Relaxed surfaces of ZrSi2 (Cmcm)

Miller indices refer to the conventional cell with roughly a = 3.7 Å, b = 14.8 Å, c = 3.7 Å. A slab's termination, or an adsorbate's site, needn't be the most stable one. Unless it was free, the lattice is the bulk crystal's, which may come from another functional.

A (111) slab (40 Si and 20 Zr atoms), relaxed in r2SCAN:
60
Lattice="5.1971 0 0 2.5858 15.1157 0 0 0 27.8003" pbc="T T F"
Si 3.331 7.494 7.935
Si 7.222 15.052 7.935
Si 4.575 2.269 8.233
Si 3.27 9.826 8.233
Zr 1.983 0.993 8.542
Zr 5.875 8.551 8.542
Si 1.882 6.028 9.079
Si 5.774 13.586 9.079
Zr 4.526 5.232 9.241
Zr 3.22 12.79 9.241
Si 0.743 2.916 10.153
Si 3.203 2.904 10.167
Si 1.898 10.462 10.167
Si 4.634 10.474 10.153
Si 5.882 7.254 10.807
Si 4.576 14.812 10.807
Zr 4.577 0.545 10.889
Zr 3.271 8.103 10.889
Zr 1.973 4.828 11.713
Zr 5.864 12.386 11.713
Si 4.559 5.588 11.855
Si 3.253 13.146 11.855
Si 0.672 2.43 12.614
Si 3.294 2.435 12.612
Si 1.988 9.993 12.612
Si 4.564 9.987 12.614
Si 3.277 6.874 13.4
Si 7.168 14.432 13.4
Zr 1.989 0.11 13.523
Zr 5.881 7.668 13.523
Zr 4.59 4.321 14.277
Zr 3.284 11.879 14.277
Si 1.997 5.114 14.4
Si 5.888 12.672 14.4
Si 0.71 2.001 15.187
Si 3.285 1.996 15.188
Si 1.98 9.554 15.188
Si 4.601 9.559 15.187
Si 5.912 6.401 15.945
Si 4.606 13.958 15.945
Zr 3.301 7.161 16.087
Zr 7.192 14.719 16.087
Zr 2.002 3.886 16.912
Zr 5.894 11.443 16.912
Si 4.589 4.735 16.993
Si 3.283 12.293 16.993
Si 0.639 1.515 17.648
Si 3.376 1.527 17.633
Si 2.07 9.084 17.633
Si 4.531 9.073 17.648
Zr 5.945 6.757 18.56
Zr 4.639 14.315 18.56
Si 3.391 5.96 18.721
Si 7.283 13.518 18.721
Zr 4.596 3.438 19.258
Zr 3.29 10.996 19.258
Si 2.004 2.162 19.568
Si 5.895 9.72 19.568
Si 1.943 4.495 19.866
Si 5.834 12.053 19.866

A (131) slab (20 Si and 10 Zr atoms), relaxed in r2SCAN:
30
Lattice="5.1971 0 0 1.2801 8.4039 0 0 0 24.6468" pbc="T T F"
Si 3.291 6.351 7.311
Zr 4.524 3.717 7.69
Si 1.915 4.516 7.731
Si 3.305 1.147 7.767
Si 0.642 1.152 7.772
Zr 5.863 7.075 7.93
Si 5.871 5.11 9.749
Zr 1.971 2.535 9.843
Si 1.953 8.393 10.008
Si 4.576 8.401 10.007
Zr 3.25 5.878 10.137
Si 4.57 3.186 10.257
Si 3.27 3.97 12.109
Zr 4.6 1.29 12.201
Si 1.987 7.18 12.318
Si 4.567 7.185 12.329
Zr 5.871 4.671 12.445
Si 2.003 1.991 12.537
Si 0.704 2.776 14.389
Zr 2.024 0.083 14.509
Si 1.978 5.965 14.64
Si 4.601 5.972 14.639
Zr 3.303 3.426 14.804
Si 4.599 0.851 14.898
Zr 5.888 7.29 16.717
Si 3.359 1.445 16.916
Si 1.968 4.814 16.88
Si 4.632 4.809 16.875
Zr 0.75 2.244 16.957
Si 3.263 8.014 17.336
